Relaxed structures: Fm-3m NaI(100) on I4/mmm Ca4Bi2O(001)

1 cell of NaI(100) on 1 of Ca4Bi2O(001), with [01-1] along [010]; the film is strained by +4.7% and +4.7% in the plane and −1.8% along its normal. The learned potential PET-MAD placed the film on the substrate, for up to three pairs of terminations. DFT then relaxed up to 6 Å on each side of the interface, with the rest of the substrate held and the rest of the film rigid, and the same atoms of each slab alone.

The interface (6 Bi, 12 Ca, 6 I, 6 Na and 3 O atoms), relaxed in r2SCAN+rVV10:
33
Lattice="4.7218 0 0 0 4.7218 0 0 0 53.76" pbc="T T F"
Ca 4.719 0 6.719
Bi 2.355 2.361 6.863
Ca 0 2.36 9.246
Ca 2.358 4.721 9.244
O 4.721 4.72 9.181
Bi 2.361 2.361 11.564
Ca 0 0 11.935
Ca 2.361 2.361 14.793
Bi 0 0 15.164
Ca 2.361 0 17.48
Ca 0 2.361 17.48
O 2.361 2.361 17.48
Bi 0 0 19.797
Ca 2.361 2.361 20.168
Ca 0 0 23.026
Bi 2.361 2.361 23.397
O 0 0 25.74
Ca 2.361 0 25.714
Ca 0 2.361 25.714
Bi 2.361 2.361 28.036
Ca 0.001 4.721 28.303
Na 2.362 2.359 31.267
I 0.001 4.72 31.448
I 2.36 2.361 34.498
Na 0.003 0 34.562
I 4.715 0.003 37.67
Na 2.354 2.364 37.67
Na 4.715 0.003 40.802
I 2.354 2.364 40.802
I 4.714 0.003 43.908
Na 2.37 2.371 43.965
Na 4.721 0.002 46.967
I 2.358 2.361 47.115

The strained slab of Fm-3m NaI(100) alone (6 I and 6 Na atoms), relaxed in r2SCAN+rVV10:
12
Lattice="4.7218 0 0 0 4.7218 0 0 0 28.8" pbc="T T F"
I 4.707 0.006 6.526
Na 2.342 2.375 6.667
Na 4.71 0.005 9.672
I 2.342 2.371 9.723
I 4.702 0.009 12.829
Na 2.341 2.37 12.829
Na 4.702 0.009 15.961
I 2.341 2.37 15.961
I 4.701 0.009 19.067
Na 2.357 2.377 19.124
Na 4.708 0.008 22.125
I 2.345 2.367 22.274
